Relaxed structures from a DFT study of N on O's site in amorphous In-Zn oxide (In:Zn = 2:1)

They can include metastable forms and reference structures, such as a clean host or a free molecule. Learned potentials proposed many of the starting structures, and made any amorphous part.

A periodic cell (In48NO95Zn24, charge +1), relaxed in r2SCAN:
168
Lattice="13.0532 0 0 0 13.0532 0 0 0 13.0532" pbc="T T T"
O 9.815 8.912 0.232
Zn 4.281 4.633 0.306
O 0.148 7.88 0.303
In 0.836 12.267 0.347
O 5.167 6.332 0.539
Zn 10.226 10.874 0.466
O 4.728 11.456 0.541
O 5.203 0.997 0.7
In 10.962 0.971 0.676
O 7.12 3.479 0.739
Zn 6.531 10.563 0.74
O 9.209 12.828 0.806
Zn 3.397 7.272 0.919
O 11.902 11.922 0.873
O 12.721 4.992 0.996
O 2.624 5.523 1.049
O 2.404 0.566 1.073
In 7.111 5.489 1.09
O 9.937 4.249 1.16
O 12.861 1.527 1.302
O 3.327 9.05 1.457
N 10.347 2.841 1.659
O 3.97 3.235 1.736
O 7.979 7.274 1.68
Zn 5.799 2.502 1.849
In 0.039 6.933 2.118
In 4.131 12.85 2.052
Zn 7.906 13.015 2.176
In 12.375 3.365 2.286
Zn 9.712 8.406 2.269
Zn 8.581 2.844 2.407
O 7.078 11.199 2.416
O 1.176 11.565 2.39
O 11.03 7.044 2.517
O 10.243 10.366 2.493
In 1.005 0.764 2.83
In 12.247 10.819 2.797
O 7.201 1.634 2.924
Zn 10.159 5.417 2.857
In 2.684 4.39 2.984
O 0.423 8.902 2.993
O 6.257 5.469 3.101
In 2.45 9.948 3.067
O 1.085 2.97 3.428
In 6.692 7.55 3.354
O 1.264 5.899 3.485
O 3.957 11.475 3.552
O 8.864 4.272 3.781
O 8.433 8.747 3.848
O 12.276 12.995 3.801
O 11.587 4.452 3.86
Zn 5.645 10.602 3.937
In 8.751 10.845 3.938
O 9.035 12.954 3.939
O 2.542 0.838 4.133
O 5.288 8.728 4.319
Zn 10.701 0.689 4.521
O 5.265 0.866 4.635
O 3.521 3.973 4.948
In 7.206 4.829 4.904
O 12.125 10.329 4.917
In 7.287 0.676 5.004
O 6.939 11.481 5.027
In 0.021 5.262 5.082
In 0.403 8.685 5.118
O 2.303 9.501 5.064
Zn 10.189 3.744 5.262
O 7.062 6.855 5.395
Zn 12.925 12.097 5.394
In 1.819 2.351 5.455
Zn 4.817 2.567 5.463
In 3.67 12.763 5.466
O 10.091 1.879 5.841
In 8.653 8.185 5.853
O 6.656 3.082 5.985
O 0.518 6.952 6.112
O 9.238 10.343 6.056
In 5.327 7.945 6.329
O 1.541 12.154 6.32
O 1.221 4.133 6.426
O 11.578 4.602 6.43
O 0.146 1.651 6.562
O 8.81 4.86 6.553
O 10.49 7.795 6.572
O 4.474 11.294 6.649
O 3.439 1.6 6.655
In 11.193 10.048 6.821
In 3.031 5.074 6.851
O 11.56 12.282 6.947
O 7.956 0.087 6.975
In 2.416 10.275 7.025
In 7.415 10.99 6.957
O 4.892 6.007 7.15
O 7.107 8.844 7.235
O 0.32 9.453 7.326
In 10.071 0.635 7.572
In 10.421 5.914 7.58
O 3.89 8.819 7.584
In 12.55 3.268 7.706
In 7.778 3.582 7.761
In 0.404 0.054 7.896
Zn 0.649 7.443 8.019
O 2.222 6.264 8.428
O 3.625 3.797 8.622
In 3.581 1.735 8.749
O 8.805 2.064 8.707
In 4.683 11.565 8.716
O 5.253 0.562 8.841
O 11.995 6.822 8.839
O 10.901 9.837 8.841
O 2.647 11.471 8.804
O 10.904 4.228 8.945
Zn 5.223 5.063 8.878
Zn 7.548 7.937 8.943
O 6.804 11.305 8.946
In 7.33 0.478 9.017
O 11.715 1.39 9.097
O 9.03 6.671 9.142
O 1.649 1.141 9.312
In 3.538 7.786 9.32
O 0.638 3.852 9.384
O 6.671 4.013 9.43
Zn 12.99 9.833 9.353
O 9.328 12.624 9.42
O 0.026 11.77 9.522
O 1.614 8.662 9.629
Zn 9.508 10.745 9.839
In 10.561 8.044 9.907
O 5.794 8.189 9.864
In 2.449 4.818 10.088
In 10.231 2.73 10.264
In 12.285 5.299 10.254
O 4.248 5.993 10.338
O 8.539 9.124 10.275
In 1.961 12.348 10.534
In 11.558 12.717 10.575
In 6.627 10.006 10.74
In 0.472 2.291 10.832
O 4.702 10.966 10.83
Zn 8.853 5.665 10.852
O 12.209 8.834 10.993
O 7.04 1.072 11.125
O 3.556 0.614 11.252
O 8.814 3.815 11.309
O 1.038 5.953 11.252
In 6.845 3.206 11.539
O 11.906 3.548 11.517
O 10.755 6.331 11.562
In 1.127 8.086 11.558
O 10.251 11.392 11.581
O 0.288 0.374 11.671
O 10.406 1.129 11.671
In 5.491 7.127 11.688
In 8.701 12.91 11.808
O 1.993 3.348 11.89
O 4.816 3.439 11.944
O 3.348 8.085 11.89
In 5.367 12.81 11.936
O 7.489 6.365 12.058
O 1.798 10.934 12.116
O 7.144 11.572 12.114
O 6.357 8.983 12.639
In 3.634 10.032 12.594
Zn 11.414 8.081 12.681
Zn 11.107 4.81 12.831
In 3.408 2.031 12.853
Zn 1.2 4.884 12.914
Zn 8.145 8.088 12.863

A periodic cell (In48NO95Zn24, charge +1), relaxed in HSE06:
168
Lattice="13.0532 0 0 0 13.0532 0 0 0 13.0532" pbc="T T T"
O 9.835 8.904 0.222
Zn 4.279 4.639 0.318
O 0.159 7.834 0.288
In 0.819 12.308 0.352
O 5.164 6.341 0.514
Zn 10.244 10.867 0.453
O 4.741 11.437 0.5
O 5.196 0.976 0.688
In 10.946 0.974 0.679
Zn 6.541 10.567 0.709
O 7.128 3.509 0.753
O 9.211 12.816 0.775
Zn 3.405 7.295 0.915
O 11.903 11.921 0.878
O 12.737 4.953 1.004
O 2.401 0.581 1.079
O 2.631 5.533 1.069
In 7.082 5.516 1.087
O 9.969 4.181 1.167
O 12.851 1.487 1.326
O 3.319 9.081 1.469
N 10.36 2.815 1.685
O 3.972 3.235 1.734
O 7.97 7.286 1.675
Zn 5.811 2.482 1.823
In 4.109 12.798 1.971
In 0.041 6.932 2.115
Zn 7.928 12.983 2.162
In 12.386 3.338 2.291
Zn 9.737 8.387 2.255
Zn 8.565 2.853 2.417
O 7.091 11.165 2.408
O 1.168 11.579 2.383
O 11.042 7.01 2.504
O 10.258 10.351 2.5
In 1.008 0.752 2.848
In 12.245 10.836 2.805
O 7.208 1.591 2.914
Zn 10.188 5.37 2.852
In 2.676 4.381 2.982
O 0.414 8.914 2.985
O 6.29 5.494 3.11
In 2.434 9.974 3.056
O 1.095 2.957 3.419
In 6.724 7.551 3.37
O 1.248 5.887 3.471
O 3.965 11.509 3.527
O 8.869 4.261 3.801
O 12.284 12.976 3.821
O 11.602 4.411 3.868
O 8.468 8.717 3.862
Zn 5.635 10.594 3.912
In 8.754 10.805 3.931
O 9.036 12.904 3.942
O 2.496 0.834 4.189
O 5.315 8.717 4.318
Zn 10.695 0.649 4.546
O 5.294 0.894 4.726
O 3.509 3.992 4.941
In 7.228 4.851 4.913
O 12.122 10.324 4.928
In 7.284 0.577 4.979
O 2.279 9.565 5.049
O 6.94 11.432 5.033
In 0.014 5.269 5.068
In 0.412 8.709 5.102
Zn 10.193 3.726 5.283
O 7.074 6.861 5.413
Zn 12.928 12.085 5.419
In 1.803 2.364 5.466
Zn 4.827 2.603 5.508
In 3.677 12.801 5.47
O 10.107 1.859 5.856
In 8.657 8.185 5.868
O 6.596 3.227 6.059
O 0.455 6.977 6.069
O 9.245 10.335 6.056
In 5.338 7.953 6.321
O 1.222 4.156 6.407
O 11.584 4.622 6.429
O 1.513 12.175 6.381
O 0.149 1.682 6.601
O 8.828 4.86 6.578
O 10.465 7.802 6.622
O 3.422 1.633 6.66
O 4.418 11.333 6.657
In 3.04 5.07 6.835
In 11.196 10.05 6.826
O 7.95 0.075 6.964
In 2.412 10.307 7.023
In 7.442 10.98 6.965
O 11.536 12.287 6.955
O 4.857 6.052 7.173
O 7.112 8.845 7.232
O 0.334 9.449 7.335
O 3.878 8.824 7.535
In 10.052 0.639 7.588
In 10.42 5.908 7.584
In 12.56 3.305 7.697
In 7.769 3.616 7.786
In 0.361 0.077 7.918
Zn 0.629 7.436 7.982
O 2.204 6.259 8.388
O 3.615 3.807 8.623
In 3.565 1.75 8.733
O 8.774 2.07 8.698
In 4.67 11.588 8.714
O 11.997 6.793 8.84
O 10.917 9.842 8.838
O 2.655 11.425 8.847
O 5.233 0.581 8.85
O 10.916 4.205 8.938
Zn 5.207 5.074 8.886
O 6.77 11.307 8.916
In 7.309 0.481 9.003
Zn 7.556 7.946 8.95
O 11.674 1.347 9.099
O 9.05 6.68 9.16
In 3.536 7.773 9.244
O 1.654 1.142 9.319
O 0.637 3.845 9.382
O 6.676 4.062 9.448
Zn 13.022 9.839 9.359
O 9.264 12.628 9.43
O 0.031 11.783 9.538
O 1.64 8.638 9.649
Zn 9.534 10.753 9.842
In 10.578 8.045 9.867
O 5.784 8.191 9.855
In 2.429 4.841 10.056
In 10.229 2.716 10.253
In 12.269 5.281 10.256
O 4.21 6.026 10.326
O 8.534 9.147 10.254
In 1.967 12.364 10.534
In 11.582 12.738 10.599
In 6.62 10.012 10.721
In 0.5 2.307 10.844
O 4.712 10.972 10.825
Zn 8.858 5.665 10.872
O 12.218 8.793 10.971
O 7.038 1.076 11.117
O 1.026 5.923 11.241
O 3.559 0.609 11.272
O 8.814 3.8 11.288
In 6.854 3.208 11.537
O 11.912 3.527 11.497
In 1.132 8.036 11.546
O 10.767 6.296 11.571
O 10.278 11.413 11.565
O 0.293 0.401 11.671
O 10.402 1.135 11.677
In 5.479 7.146 11.674
In 8.707 12.911 11.778
O 2.016 3.349 11.89
O 3.332 8.087 11.947
In 5.375 12.809 11.91
O 4.844 3.436 11.968
O 7.474 6.367 12.054
O 1.809 10.998 12.137
O 7.151 11.581 12.083
O 6.376 8.985 12.608
In 3.606 10.04 12.581
Zn 11.42 8.041 12.656
In 3.427 2.035 12.849
Zn 11.132 4.773 12.839
Zn 1.222 4.887 12.922
Zn 8.149 8.087 12.859

A periodic cell (In48NO95Zn24, net moment 1 μB), relaxed in r2SCAN:
168
Lattice="13.0532 0 0 0 13.0532 0 0 0 13.0532" pbc="T T T"
O 9.837 8.917 0.202
Zn 4.514 4.555 0.31
O 0.153 7.855 0.328
In 0.908 12.152 0.348
O 6.681 3.704 0.417
O 5.202 6.34 0.531
Zn 10.216 10.832 0.459
O 4.709 11.47 0.563
O 5.213 1.011 0.687
Zn 6.535 10.602 0.733
In 10.998 0.728 0.8
O 9.183 12.661 0.788
Zn 3.427 7.188 0.924
O 11.955 11.829 0.874
O 12.561 4.986 1.01
O 2.633 5.449 1.024
In 7.376 5.555 0.988
O 2.387 0.548 1.091
O 12.878 1.597 1.225
O 9.417 4.71 1.188
O 3.329 8.982 1.448
O 7.896 7.5 1.609
O 3.992 3.188 1.72
Zn 5.896 2.523 1.778
In 4.155 12.913 2.092
Zn 7.938 0.006 2.173
Zn 8.869 3.081 2.247
In 0.014 6.934 2.153
In 12.33 3.359 2.323
Zn 9.652 8.438 2.25
N 10.576 2.061 2.411
O 7.07 11.228 2.412
O 1.204 11.515 2.383
O 10.247 10.372 2.519
O 11.039 7.169 2.622
O 7.448 1.83 2.706
In 0.985 0.742 2.81
In 12.264 10.781 2.843
In 2.677 4.351 2.93
Zn 10.167 5.532 2.892
O 6.463 5.446 3.012
O 0.45 8.89 3.031
In 2.485 9.911 3.065
In 6.68 7.543 3.321
O 1.062 2.94 3.428
O 1.272 5.877 3.468
O 3.97 11.463 3.54
O 11.622 4.554 3.844
O 12.296 12.949 3.769
O 9.001 4.26 3.857
O 8.405 8.761 3.884
Zn 5.672 10.588 3.883
O 8.976 12.945 3.942
In 8.747 10.853 3.957
O 2.565 0.837 4.088
Zn 10.637 0.964 4.07
O 5.274 8.717 4.295
O 5.308 0.889 4.416
O 3.506 3.963 4.909
In 7.285 4.813 4.86
In 7.315 0.739 4.973
O 12.128 10.315 4.957
O 6.911 11.49 5.021
In 0.053 5.274 5.098
O 2.343 9.471 5.069
In 0.427 8.685 5.156
Zn 4.827 2.575 5.324
Zn 10.264 3.713 5.287
In 1.828 2.329 5.444
O 7.047 6.832 5.379
Zn 12.836 12.161 5.423
In 3.706 12.754 5.401
O 10.134 1.829 5.762
O 6.711 2.994 5.873
In 8.644 8.167 5.862
O 0.614 6.938 6.14
O 9.232 10.349 6.089
In 5.311 7.945 6.309
O 1.534 12.144 6.268
O 1.227 4.106 6.427
O 11.611 4.587 6.451
O 0.192 1.637 6.635
O 3.511 1.582 6.584
O 8.808 4.86 6.574
O 10.488 7.771 6.574
O 4.488 11.325 6.644
In 11.191 10.021 6.839
In 2.987 5.1 6.863
In 7.376 10.985 6.935
O 7.924 0.101 6.953
In 2.422 10.283 7.009
O 11.6 12.26 7.042
O 4.859 6.007 7.102
O 7.092 8.833 7.229
O 0.329 9.44 7.336
In 10.049 0.585 7.449
In 10.431 5.893 7.606
O 3.891 8.827 7.59
In 7.797 3.506 7.694
In 12.586 3.269 7.763
In 0.494 0.003 7.921
Zn 0.659 7.427 8.067
O 2.221 6.245 8.487
O 3.581 3.804 8.595
In 3.58 1.752 8.694
O 8.863 2.037 8.664
In 4.664 11.605 8.71
Zn 5.192 5.06 8.816
O 2.619 11.525 8.764
O 5.253 0.589 8.853
O 12 6.801 8.87
O 10.906 9.808 8.857
O 6.792 11.322 8.922
In 7.346 0.472 9.01
O 10.913 4.222 8.973
Zn 7.543 7.942 8.952
O 9.028 6.685 9.131
O 1.682 1.14 9.33
O 11.81 1.456 9.299
O 6.589 3.905 9.294
In 3.531 7.783 9.332
Zn 12.991 9.826 9.375
O 9.353 12.63 9.392
O 0.635 3.862 9.454
O 1.606 8.664 9.636
O 0.039 11.759 9.556
Zn 9.523 10.75 9.831
In 10.564 8.029 9.937
O 5.789 8.198 9.851
In 2.49 4.762 10.19
In 10.213 2.72 10.301
In 12.275 5.297 10.336
O 4.286 5.982 10.309
O 8.526 9.144 10.292
In 1.977 12.332 10.558
In 11.571 12.732 10.605
In 6.597 10.028 10.702
Zn 8.853 5.659 10.83
O 4.676 10.985 10.804
In 0.374 2.262 10.857
O 12.221 8.821 11.016
O 7.038 1.072 11.097
O 8.714 3.802 11.243
O 3.526 0.567 11.314
O 1.054 5.95 11.299
In 6.686 3.208 11.379
O 11.799 3.596 11.605
O 10.719 6.343 11.572
In 1.145 8.091 11.582
O 10.263 11.397 11.566
O 0.316 0.319 11.721
O 4.591 3.428 11.726
In 5.488 7.13 11.686
O 10.403 1.137 11.8
O 3.363 8.074 11.842
In 8.703 12.914 11.807
O 1.852 3.308 11.959
O 7.528 6.48 11.985
In 5.351 12.817 11.95
O 1.832 10.838 12.094
O 7.128 11.586 12.081
O 6.278 9.047 12.605
In 3.7 9.987 12.61
Zn 11.424 8.036 12.693
Zn 8.126 8.215 12.772
In 3.342 2.046 12.852
Zn 10.839 4.758 12.936
Zn 1.114 4.877 12.975

A periodic cell (In48NO95Zn24, net moment 1 μB), relaxed in HSE06:
168
Lattice="13.0532 0 0 0 13.0532 0 0 0 13.0532" pbc="T T T"
O 9.856 8.914 0.2
Zn 4.515 4.561 0.315
O 0.164 7.821 0.313
In 0.895 12.181 0.35
O 6.714 3.701 0.424
O 5.211 6.343 0.51
Zn 10.225 10.829 0.456
O 4.724 11.443 0.524
O 5.201 0.984 0.676
Zn 6.548 10.601 0.709
In 10.981 0.719 0.799
O 9.179 12.652 0.763
Zn 3.44 7.209 0.907
O 11.955 11.838 0.88
O 12.57 4.955 1.01
O 2.638 5.459 1.039
In 7.377 5.558 0.988
O 2.377 0.562 1.097
O 9.418 4.705 1.186
O 12.854 1.574 1.26
O 3.325 9.01 1.466
O 7.91 7.492 1.615
O 3.988 3.188 1.707
Zn 5.897 2.504 1.75
In 4.128 12.844 1.997
In 0.021 6.946 2.149
Zn 9.681 8.428 2.247
Zn 7.949 13.044 2.163
Zn 8.852 3.083 2.254
In 12.346 3.35 2.331
N 10.592 2.038 2.414
O 7.073 11.206 2.408
O 1.195 11.531 2.373
O 10.258 10.37 2.532
O 11.058 7.148 2.625
O 7.44 1.803 2.696
In 0.983 0.735 2.825
In 2.675 4.348 2.924
Zn 10.188 5.503 2.88
In 12.26 10.805 2.858
O 6.495 5.46 3.019
O 0.436 8.913 3.027
In 2.465 9.936 3.054
In 6.71 7.536 3.328
O 1.078 2.935 3.416
O 1.258 5.872 3.448
O 3.974 11.498 3.517
O 11.632 4.521 3.848
O 12.308 12.931 3.79
O 9.005 4.252 3.869
O 8.426 8.746 3.891
Zn 5.66 10.58 3.87
In 8.739 10.83 3.949
O 8.965 12.916 3.946
Zn 10.637 0.934 4.086
O 2.497 0.824 4.16
O 5.304 8.702 4.293
O 5.325 0.915 4.508
O 3.505 3.988 4.901
In 7.307 4.822 4.867
In 7.303 0.662 4.969
O 12.118 10.32 4.976
O 6.905 11.456 5.034
In 0.045 5.292 5.078
In 0.431 8.721 5.147
O 2.311 9.551 5.055
Zn 10.266 3.703 5.299
Zn 4.838 2.613 5.373
O 7.063 6.831 5.387
In 3.721 12.796 5.4
In 1.806 2.341 5.456
Zn 12.831 12.155 5.459
O 10.142 1.816 5.767
O 6.685 3.091 5.926
In 8.644 8.169 5.866
O 0.546 6.971 6.095
O 9.234 10.347 6.087
In 5.326 7.938 6.296
O 1.23 4.135 6.398
O 11.613 4.62 6.441
O 1.485 12.171 6.363
O 3.492 1.622 6.591
O 8.822 4.86 6.598
O 10.46 7.784 6.613
O 0.178 1.682 6.668
O 4.424 11.368 6.652
In 3.01 5.081 6.843
In 11.186 10.018 6.848
O 7.912 0.09 6.949
In 7.398 10.97 6.942
In 2.416 10.321 7.012
O 4.846 6.029 7.123
O 11.558 12.275 7.066
O 7.095 8.828 7.221
O 0.337 9.436 7.349
In 10.008 0.586 7.444
O 3.878 8.819 7.529
In 10.426 5.894 7.605
In 12.595 3.326 7.743
In 7.791 3.533 7.717
In 0.416 0.052 7.957
Zn 0.644 7.419 8.03
O 2.211 6.234 8.434
O 8.847 2.035 8.649
O 3.575 3.806 8.598
In 3.57 1.76 8.679
In 4.659 11.618 8.714
Zn 5.18 5.061 8.837
O 2.645 11.433 8.831
O 5.237 0.598 8.856
O 12.001 6.774 8.865
O 10.918 9.808 8.857
O 6.763 11.317 8.895
In 7.327 0.47 9.005
O 10.925 4.197 8.958
Zn 7.551 7.952 8.956
O 9.046 6.694 9.141
O 1.698 1.128 9.33
O 11.825 1.425 9.342
O 6.599 3.938 9.316
In 3.535 7.766 9.251
O 0.631 3.859 9.443
Zn 13.029 9.83 9.377
O 9.291 12.633 9.409
O 0.045 11.768 9.573
O 1.637 8.623 9.651
O 5.777 8.196 9.846
Zn 9.546 10.756 9.835
In 10.585 8.024 9.904
In 2.461 4.787 10.148
In 10.222 2.704 10.292
In 12.257 5.281 10.332
O 4.245 6.011 10.301
O 8.52 9.164 10.271
In 1.985 12.343 10.554
In 11.604 12.74 10.649
In 6.596 10.027 10.694
In 0.384 2.27 10.848
Zn 8.857 5.658 10.839
O 4.698 10.983 10.81
O 12.239 8.787 10.991
O 7.037 1.071 11.089
O 8.725 3.788 11.214
O 3.532 0.554 11.335
O 1.038 5.921 11.284
In 6.705 3.204 11.39
O 11.802 3.584 11.585
O 10.728 6.33 11.564
In 1.153 8.037 11.569
O 10.289 11.411 11.557
O 0.33 0.341 11.728
O 4.627 3.417 11.748
In 5.481 7.143 11.677
O 10.397 1.137 11.809
In 8.711 12.91 11.779
O 1.869 3.302 11.938
O 3.346 8.064 11.916
In 5.361 12.811 11.927
O 7.518 6.471 11.982
O 1.84 10.891 12.11
O 7.138 11.592 12.058
O 6.313 9.039 12.585
In 3.669 9.99 12.599
Zn 11.435 8.022 12.668
In 3.357 2.05 12.838
Zn 8.139 8.197 12.777
Zn 10.855 4.749 12.94
Zn 1.134 4.867 12.976

A periodic cell (In48NO95Zn24, charge -1), relaxed in r2SCAN:
168
Lattice="13.0532 0 0 0 13.0532 0 0 0 13.0532" pbc="T T T"
O 9.842 8.913 0.204
Zn 4.537 4.562 0.31
O 0.152 7.822 0.323
O 6.645 3.727 0.41
In 0.894 12.308 0.364
O 5.197 6.359 0.537
Zn 10.221 10.832 0.451
O 4.745 11.462 0.549
O 5.297 1.015 0.669
Zn 6.561 10.603 0.723
In 11.043 0.738 0.843
O 11.951 11.795 0.848
O 9.191 12.654 0.799
Zn 3.426 7.196 0.933
O 12.578 4.942 1.022
O 2.633 5.457 1.023
In 7.404 5.541 1.008
O 2.524 0.534 1.132
O 13.05 1.427 1.142
O 9.413 4.734 1.191
O 3.329 8.993 1.448
O 7.902 7.497 1.62
O 4.002 3.195 1.718
Zn 5.905 2.544 1.798
In 4.278 12.897 2.092
Zn 7.959 0.049 2.172
In 0.028 6.912 2.154
In 12.33 3.245 2.277
Zn 9.664 8.432 2.264
N 10.575 2.068 2.373
Zn 8.925 3.034 2.358
O 7.052 11.25 2.408
O 1.202 11.533 2.377
O 10.245 10.363 2.525
O 11.059 7.168 2.631
In 1.027 0.729 2.832
O 7.389 1.833 2.79
In 12.265 10.799 2.825
In 2.671 4.347 2.926
Zn 10.203 5.511 2.873
O 6.439 5.448 3.017
O 0.457 8.891 3.013
In 2.471 9.937 3.053
In 6.67 7.543 3.316
O 1.072 2.944 3.419
O 1.299 5.896 3.48
O 3.97 11.469 3.544
O 11.645 4.511 3.813
O 12.296 12.94 3.771
O 8.99 4.327 3.886
O 8.39 8.768 3.883
Zn 5.664 10.577 3.887
In 8.736 10.863 3.944
O 8.971 12.945 3.945
Zn 10.628 0.989 4.027
O 2.523 0.836 4.177
O 5.259 8.711 4.291
O 5.272 0.873 4.419
In 7.3 0.765 4.943
O 3.498 3.966 4.918
In 7.266 4.825 4.873
O 12.128 10.302 4.949
O 6.899 11.49 5.014
In 0.042 5.26 5.074
In 0.43 8.678 5.136
O 2.335 9.492 5.063
Zn 10.278 3.714 5.25
Zn 4.808 2.566 5.334
O 7.029 6.846 5.38
Zn 12.838 12.152 5.415
In 3.701 12.748 5.424
In 1.815 2.341 5.469
O 10.114 1.841 5.746
O 6.694 2.995 5.872
In 8.63 8.177 5.86
O 0.589 6.93 6.124
O 9.223 10.354 6.087
In 5.302 7.944 6.308
O 1.517 12.136 6.304
O 1.213 4.119 6.436
O 11.592 4.595 6.442
O 3.514 1.59 6.612
O 0.165 1.653 6.634
O 8.769 4.884 6.603
O 10.468 7.773 6.579
O 4.488 11.315 6.657
In 11.188 10.017 6.829
O 7.9 0.116 6.936
In 2.982 5.1 6.868
In 7.366 10.997 6.926
In 2.406 10.276 7.02
O 11.588 12.257 7.025
O 4.859 6 7.104
O 7.079 8.84 7.229
O 0.327 9.42 7.333
In 10.034 0.584 7.414
In 10.411 5.892 7.605
O 3.871 8.808 7.583
In 7.784 3.497 7.694
In 12.562 3.279 7.765
In 0.456 0.024 7.922
Zn 0.647 7.418 8.051
O 2.216 6.25 8.489
O 3.577 3.808 8.603
In 3.592 1.754 8.72
O 8.863 2.037 8.659
In 4.668 11.604 8.721
Zn 5.187 5.066 8.825
O 10.909 9.8 8.848
O 2.631 11.481 8.79
O 5.264 0.584 8.863
O 11.992 6.797 8.868
Zn 7.54 7.941 8.946
O 6.8 11.321 8.921
In 7.361 0.467 9.009
O 10.903 4.224 8.976
O 9.022 6.682 9.141
O 1.687 1.137 9.311
O 11.815 1.462 9.28
O 6.569 3.889 9.294
In 3.523 7.79 9.344
O 9.376 12.627 9.343
Zn 12.984 9.821 9.371
O 0.629 3.868 9.451
O 0.025 11.751 9.535
O 1.596 8.664 9.644
Zn 9.518 10.755 9.807
In 10.558 8.028 9.938
O 5.787 8.2 9.851
In 2.491 4.757 10.199
In 10.211 2.71 10.302
In 12.268 5.298 10.339
O 4.282 5.991 10.318
O 8.529 9.146 10.27
In 1.969 12.336 10.55
In 11.558 12.729 10.589
In 6.606 10.027 10.704
Zn 8.859 5.655 10.845
O 4.686 10.983 10.81
In 0.375 2.269 10.851
O 12.216 8.814 11.018
O 7.056 1.075 11.089
O 8.707 3.796 11.235
O 3.538 0.583 11.296
O 1.053 5.94 11.3
In 6.681 3.205 11.381
O 10.241 11.397 11.545
O 11.796 3.596 11.603
O 10.719 6.339 11.574
In 1.138 8.075 11.582
O 0.316 0.324 11.652
O 4.585 3.43 11.72
In 5.491 7.143 11.696
O 10.418 1.13 11.794
O 3.358 8.102 11.834
In 8.712 12.928 11.837
O 1.865 3.304 11.95
In 5.362 12.821 11.938
O 7.527 6.474 11.991
O 1.823 10.922 12.14
O 7.141 11.59 12.066
O 6.314 9.043 12.603
In 3.66 10.021 12.617
Zn 11.424 8.026 12.698
Zn 8.137 8.2 12.786
In 3.361 2.041 12.868
Zn 10.844 4.734 12.96
Zn 1.119 4.859 12.979
